Crystal record: Ti3Rh2Ag (P4/mmm)

Ti3Rh2Ag was built from Sc3Rh2Ag (P4/mmm; itself a constructed crystal) by replacing Sc by Ti.

Structure relaxed by r2SCAN in our DFT code. Also run on that structure: the hybrid HSE06 (our DFT code).

Computing times, on virtual CPUs of a shared AMD EPYC server
Method | k-points | One run
r2SCAN (our DFT code) | 11×11×4 | 79 s on 1 CPU
r2SCAN+SOC (VASP) | 11×11×4 | not given
TM (VASP) | 11×11×4 | not given
r2SCAN+rVV10 (VASP) | 11×11×4 | not given
HSE06 (our DFT code) | 9×9×3 | 2.4 min on 6 CPUs
One run is the wall time to compute the 6-atom cell from scratch, at fixed geometry with those k-points, plus any analysis of its bands, orbitals and charges, which differs between methods.

r2SCAN tends to overstate a metal's moments. The plasma energy is the unscreened one, from the bands' slopes on the Fermi surface, which was sampled on a fine grid of its own, and not on the k-mesh. It is not the plasmon's energy, which is shifted by transitions between bands. Among metals that have been measured, Drude fits to optical data mostly come within 10% of such values for simple and noble metals. They are up to about 40% lower for transition metals and their compounds, and lower still for strongly correlated ones. The mean over directions is a root mean square. HSE06 tends to make a metal's bands too wide and its moments too large, so a GGA is often nearer to measurement. Bulk Ti3Rh2Ag was computed with parallel spins. At its relaxed geometry under PBEsol, one antiparallel start ends within 15 meV per magnetic atom, so the true order is left open. That test may not hold for r2SCAN, which finds much larger moments.

data_Ti3Rh2Ag
_symmetry_space_group_name_H-M 'P4/mmm'
_symmetry_Int_Tables_number 123
_cell_length_a 2.957
_cell_length_b 2.957
_cell_length_c 10.738
_cell_angle_alpha 90
_cell_angle_beta 90
_cell_angle_gamma 90
loop_
_atom_site_label
_atom_site_fract_x
_atom_site_fract_y
_atom_site_fract_z
Ti1 0 0 0
Ti2 0 0 0.3123
Rh1 0.5 0.5 0.1478
Ag1 0.5 0.5 0.5

Method | Formation energy (eV/atom) | Spin moment per atom (μB) | Volume per atom (Å³) | Drude plasma energy (mean over directions), in eV
r2SCAN | −0.515 | 0.34 | 15.65 | 3.97
HSE06 | n/a | 0.42 | n/a | n/a

It has no band gap in r2SCAN, and the states at the Fermi level are mainly Ti d. It has none in HSE06 either. PBEsol in our DFT code disagrees on the spin moment per atom, giving 0.11 μB. Rev-vdW-DF2 in the program VASP disagrees on the spin moment per atom, giving 0.15 μB.

At 0 K, PBEsol in our DFT code finds no imaginary vibration at the zone centre.